Relaxed structures: Fm-3m Ag(110) on Cm InGa3N4(010) [wurtzite (11-20)]

10 cells of Ag(110) on 2 of InGa3N4(010), with [1-10] along [001]; the film is strained by +4.5% and −1.7% in the plane and −1.3% along its normal. The learned potential PET-MAD placed the film on the substrate, for up to three pairs of terminations. DFT then relaxed up to 6 Å on each side of the interface, with the rest of the substrate held and the rest of the film rigid, and the same atoms of each slab alone.

The interface (Ag80Ga84In28N112), relaxed in r2SCAN+rVV10:
304
Lattice="5.6767 0 0 0.1027 21.3309 0 0 0 48" pbc="T T F"
N 0.993 0.773 7.374
N 1.045 11.439 7.374
In 2.765 5.261 7.527
N 0.87 6.091 7.532
In 2.816 15.926 7.527
N 0.921 16.756 7.532
N 2.896 3.227 7.587
N 2.947 13.893 7.587
N 2.797 8.745 7.716
N 2.848 19.41 7.716
Ga 1.182 2.551 7.829
Ga 2.637 10.587 7.798
Ga 1.233 13.217 7.829
Ga 2.688 21.252 7.798
Ga 1.158 7.874 7.879
Ga 1.21 18.54 7.879
In 5.63 0.019 9.049
In 5.682 10.684 9.049
Ga 5.699 5.362 9.116
N 3.924 6.105 9.078
Ga 5.75 16.028 9.116
N 3.975 16.77 9.078
N 3.65 0.702 9.191
Ga 3.817 2.658 9.166
N 0.016 3.348 9.178
Ga 3.828 8.039 9.187
N 5.69 8.57 9.244
N 3.701 11.368 9.191
Ga 3.868 13.323 9.166
N 0.068 14.013 9.178
Ga 3.879 18.704 9.187
N 5.741 19.235 9.244
Ga 2.792 0.013 10.832
N 1.018 0.766 10.759
Ga 0.97 2.702 10.845
N 2.871 3.216 10.822
In 2.882 5.346 10.776
N 0.857 5.998 10.799
N 2.851 8.668 10.839
Ga 2.843 10.679 10.832
N 1.069 11.432 10.759
Ga 1.022 13.368 10.845
N 2.922 13.882 10.822
In 2.933 16.011 10.776
N 0.908 16.663 10.799
N 2.902 19.334 10.839
Ga 0.977 7.957 10.855
Ga 1.028 18.623 10.855
In 0.002 0.001 12.438
N 3.672 0.669 12.438
Ga 3.78 2.624 12.438
N 5.662 3.346 12.438
Ga 5.674 5.354 12.438
N 3.914 6.117 12.438
Ga 3.816 8.043 12.438
N 0.043 8.541 12.438
In 0.053 10.666 12.438
N 3.723 11.335 12.438
Ga 3.832 13.29 12.438
N 5.714 14.011 12.438
Ga 5.725 16.019 12.438
N 3.965 16.782 12.438
Ga 3.867 18.709 12.438
N 0.095 19.206 12.438
Ga 2.81 0.021 14.069
N 1.05 0.784 14.069
Ga 0.952 2.711 14.069
N 2.856 3.208 14.069
In 2.866 5.333 14.069
N 0.859 6.002 14.069
Ga 0.968 7.957 14.069
N 2.85 8.679 14.069
Ga 2.861 10.687 14.069
N 1.101 11.449 14.069
Ga 1.003 13.376 14.069
N 2.907 13.873 14.069
In 2.917 15.999 14.069
N 0.91 16.668 14.069
Ga 1.019 18.623 14.069
N 2.901 19.344 14.069
In 0.002 0.001 15.701
N 3.672 0.669 15.701
Ga 3.78 2.624 15.701
N 5.662 3.346 15.701
Ga 5.674 5.354 15.701
N 3.914 6.117 15.701
Ga 3.816 8.043 15.701
N 0.043 8.541 15.701
In 0.053 10.666 15.701
N 3.723 11.335 15.701
Ga 3.832 13.29 15.701
N 5.714 14.011 15.701
Ga 5.725 16.019 15.701
N 3.965 16.782 15.701
Ga 3.867 18.709 15.701
N 0.095 19.206 15.701
Ga 2.81 0.021 17.333
N 1.05 0.784 17.333
Ga 0.952 2.711 17.333
N 2.856 3.208 17.333
In 2.866 5.333 17.333
N 0.859 6.002 17.333
Ga 0.968 7.957 17.333
N 2.85 8.679 17.333
Ga 2.861 10.687 17.333
N 1.101 11.449 17.333
Ga 1.003 13.376 17.333
N 2.907 13.873 17.333
In 2.917 15.999 17.333
N 0.91 16.668 17.333
Ga 1.019 18.623 17.333
N 2.901 19.344 17.333
In 0.002 0.001 18.965
N 3.672 0.669 18.965
Ga 3.78 2.624 18.965
N 5.662 3.346 18.965
Ga 5.674 5.354 18.965
N 3.914 6.117 18.965
Ga 3.816 8.043 18.965
N 0.043 8.541 18.965
In 0.053 10.666 18.965
N 3.723 11.335 18.965
Ga 3.832 13.29 18.965
N 5.714 14.011 18.965
Ga 5.725 16.019 18.965
N 3.965 16.782 18.965
Ga 3.867 18.709 18.965
N 0.095 19.206 18.965
Ga 2.81 0.021 20.596
N 1.05 0.784 20.596
Ga 0.952 2.711 20.596
N 2.856 3.208 20.596
In 2.866 5.333 20.596
N 0.859 6.002 20.596
Ga 0.968 7.957 20.596
N 2.85 8.679 20.596
Ga 2.861 10.687 20.596
N 1.101 11.449 20.596
Ga 1.003 13.376 20.596
N 2.907 13.873 20.596
In 2.917 15.999 20.596
N 0.91 16.668 20.596
Ga 1.019 18.623 20.596
N 2.901 19.344 20.596
In 0.002 0.001 22.228
N 3.672 0.669 22.228
Ga 3.78 2.624 22.228
N 5.662 3.346 22.228
Ga 5.674 5.354 22.228
N 3.914 6.117 22.228
Ga 3.816 8.043 22.228
N 0.043 8.541 22.228
In 0.053 10.666 22.228
N 3.723 11.335 22.228
Ga 3.832 13.29 22.228
N 5.714 14.011 22.228
Ga 5.725 16.019 22.228
N 3.965 16.782 22.228
Ga 3.867 18.709 22.228
N 0.095 19.206 22.228
Ga 2.81 0.021 23.86
N 1.05 0.784 23.86
Ga 0.952 2.711 23.86
N 2.856 3.208 23.86
In 2.866 5.333 23.86
N 0.859 6.002 23.86
Ga 0.968 7.957 23.86
N 2.85 8.679 23.86
Ga 2.861 10.687 23.86
N 1.101 11.449 23.86
Ga 1.003 13.376 23.86
N 2.907 13.873 23.86
In 2.917 15.999 23.86
N 0.91 16.668 23.86
Ga 1.019 18.623 23.86
N 2.901 19.344 23.86
Ga 3.797 2.606 25.424
Ga 3.845 8.033 25.428
N 3.672 0.663 25.495
N 5.666 3.328 25.467
Ga 5.661 5.331 25.474
N 3.899 6.106 25.533
N 0.057 8.556 25.468
In 0.077 10.688 25.54
N 3.74 11.345 25.465
Ga 3.848 13.298 25.456
N 5.726 14.007 25.474
Ga 5.709 16.018 25.458
N 3.943 16.774 25.54
Ga 3.885 18.717 25.463
N 0.096 19.235 25.451
In 0.029 0.031 25.582
N 2.836 3.25 27.014
Ga 0.987 2.678 27.097
N 0.849 6.013 27.098
Ga 1.006 7.959 27.085
N 2.866 8.695 27.069
Ga 2.913 10.712 27.122
Ga 1.039 13.361 27.121
N 2.902 13.905 27.086
N 0.911 16.751 27.066
Ga 1.031 18.711 27.095
N 2.904 19.358 27.099
Ga 2.845 0.039 27.196
In 2.834 5.341 27.209
N 1.14 11.434 27.201
In 2.875 16.023 27.221
N 1.06 0.765 27.283
Ga 3.96 2.578 28.384
Ga 4.023 7.961 28.406
Ga 4.014 13.24 28.523
Ga 5.568 16.028 28.475
N 5.649 3.421 28.59
N 3.891 11.386 28.618
N 5.683 14.145 28.58
Ga 3.972 18.66 28.581
N 5.727 19.337 28.598
N 3.773 0.772 28.716
Ga 5.601 5.309 28.658
N 0.107 8.479 28.695
N 3.889 6.136 28.84
In 0.194 10.587 28.902
N 3.905 16.773 28.919
In 0.096 0.107 29.123
Ag 0.547 6.997 30.613
Ag 0.405 2.48 30.703
Ag 3.435 15.322 30.701
Ag 3.455 10.996 30.799
Ag 0.637 15.068 30.798
Ag 0.606 19.235 30.792
Ag 3.188 2.292 30.863
Ag 3.321 6.691 30.907
Ag 3.373 19.493 30.96
Ag 0.754 11.102 31.324
Ag 1.82 4.589 32.036
Ag 1.76 0.251 32.079
Ag 4.7 0.274 32.15
Ag 4.682 4.535 32.124
Ag 2.007 8.821 32.22
Ag 4.792 8.884 32.212
Ag 2.12 13.242 32.218
Ag 4.839 13.16 32.227
Ag 1.984 17.283 32.181
Ag 4.839 17.307 32.196
Ag 0.466 6.676 33.488
Ag 0.445 2.435 33.557
Ag 3.27 2.437 33.606
Ag 3.31 6.675 33.638
Ag 3.298 10.989 33.601
Ag 0.565 15.24 33.626
Ag 3.418 15.275 33.623
Ag 0.544 19.471 33.597
Ag 3.38 19.496 33.673
Ag 0.444 10.964 33.861
Ag 1.854 0.305 34.995
Ag 4.698 0.309 35.017
Ag 1.867 4.559 34.999
Ag 4.718 4.558 35.015
Ag 4.714 8.784 35.049
Ag 1.958 17.363 35.048
Ag 1.878 8.789 35.051
Ag 1.919 13.12 35.052
Ag 4.74 13.128 35.064
Ag 4.795 17.368 35.051
Ag 0.444 2.425 36.478
Ag 3.283 2.425 36.478
Ag 0.465 6.691 36.478
Ag 3.303 6.691 36.478
Ag 0.485 10.957 36.478
Ag 3.324 10.957 36.478
Ag 0.506 15.224 36.478
Ag 3.344 15.224 36.478
Ag 0.526 19.49 36.478
Ag 3.365 19.49 36.478
Ag 1.858 0.293 37.868
Ag 4.696 0.293 37.868
Ag 1.878 4.559 37.868
Ag 4.717 4.559 37.868
Ag 1.899 8.825 37.868
Ag 4.737 8.825 37.868
Ag 1.92 13.091 37.868
Ag 4.758 13.091 37.868
Ag 1.94 17.357 37.868
Ag 4.778 17.357 37.868
Ag 0.445 2.425 39.368
Ag 3.283 2.425 39.368
Ag 0.465 6.691 39.368
Ag 3.304 6.691 39.368
Ag 0.486 10.957 39.368
Ag 3.324 10.957 39.368
Ag 0.506 15.223 39.368
Ag 3.345 15.223 39.368
Ag 0.527 19.489 39.368
Ag 3.365 19.489 39.368
Ag 1.851 0.291 40.634
Ag 4.689 0.291 40.634
Ag 1.871 4.557 40.634
Ag 4.71 4.557 40.634
Ag 1.892 8.823 40.634
Ag 4.73 8.823 40.634
Ag 1.913 13.089 40.634
Ag 4.751 13.089 40.634
Ag 1.933 17.356 40.634
Ag 4.771 17.356 40.634

The strained slab of Fm-3m Ag(110) alone (Ag80), relaxed in r2SCAN+rVV10:
80
Lattice="5.6767 0 0 0.1027 21.3309 0 0 0 23.04" pbc="T T F"
Ag 0.449 2.424 6.648
Ag 3.285 2.424 6.648
Ag 0.47 6.693 6.647
Ag 3.309 6.694 6.647
Ag 0.484 10.961 6.649
Ag 3.323 10.961 6.649
Ag 0.505 15.227 6.647
Ag 3.343 15.227 6.647
Ag 0.527 19.49 6.646
Ag 3.367 19.491 6.646
Ag 1.856 0.292 7.915
Ag 4.696 0.292 7.909
Ag 1.881 4.559 7.907
Ag 4.72 4.559 7.91
Ag 1.898 8.826 7.909
Ag 4.735 8.827 7.911
Ag 1.915 13.095 7.912
Ag 4.753 13.094 7.908
Ag 1.937 17.359 7.909
Ag 4.776 17.359 7.914
Ag 0.451 2.426 9.42
Ag 3.288 2.427 9.421
Ag 0.463 6.694 9.418
Ag 3.303 6.69 9.419
Ag 0.49 10.957 9.421
Ag 3.328 10.96 9.42
Ag 0.509 15.226 9.42
Ag 3.35 15.224 9.42
Ag 0.531 19.493 9.42
Ag 3.369 19.487 9.42
Ag 1.859 0.292 10.802
Ag 4.697 0.292 10.8
Ag 1.872 4.559 10.8
Ag 4.71 4.558 10.801
Ag 1.896 8.824 10.8
Ag 4.733 8.824 10.801
Ag 1.919 13.09 10.801
Ag 4.757 13.091 10.8
Ag 1.936 17.356 10.799
Ag 4.777 17.358 10.802
Ag 0.445 2.425 12.238
Ag 3.283 2.425 12.238
Ag 0.465 6.691 12.238
Ag 3.303 6.691 12.238
Ag 0.486 10.958 12.238
Ag 3.324 10.958 12.238
Ag 0.506 15.224 12.238
Ag 3.344 15.224 12.238
Ag 0.527 19.49 12.238
Ag 3.365 19.49 12.238
Ag 1.858 0.293 13.628
Ag 4.696 0.293 13.628
Ag 1.879 4.559 13.628
Ag 4.717 4.559 13.628
Ag 1.899 8.825 13.628
Ag 4.737 8.825 13.628
Ag 1.92 13.091 13.628
Ag 4.758 13.091 13.628
Ag 1.94 17.357 13.628
Ag 4.778 17.357 13.628
Ag 0.445 2.425 15.128
Ag 3.283 2.425 15.128
Ag 0.466 6.691 15.128
Ag 3.304 6.691 15.128
Ag 0.486 10.957 15.128
Ag 3.324 10.957 15.128
Ag 0.507 15.223 15.128
Ag 3.345 15.223 15.128
Ag 0.527 19.489 15.128
Ag 3.366 19.489 15.128
Ag 1.851 0.291 16.394
Ag 4.689 0.291 16.394
Ag 1.872 4.557 16.394
Ag 4.71 4.557 16.394
Ag 1.892 8.823 16.394
Ag 4.731 8.823 16.394
Ag 1.913 13.09 16.394
Ag 4.751 13.09 16.394
Ag 1.933 17.356 16.394
Ag 4.771 17.356 16.394
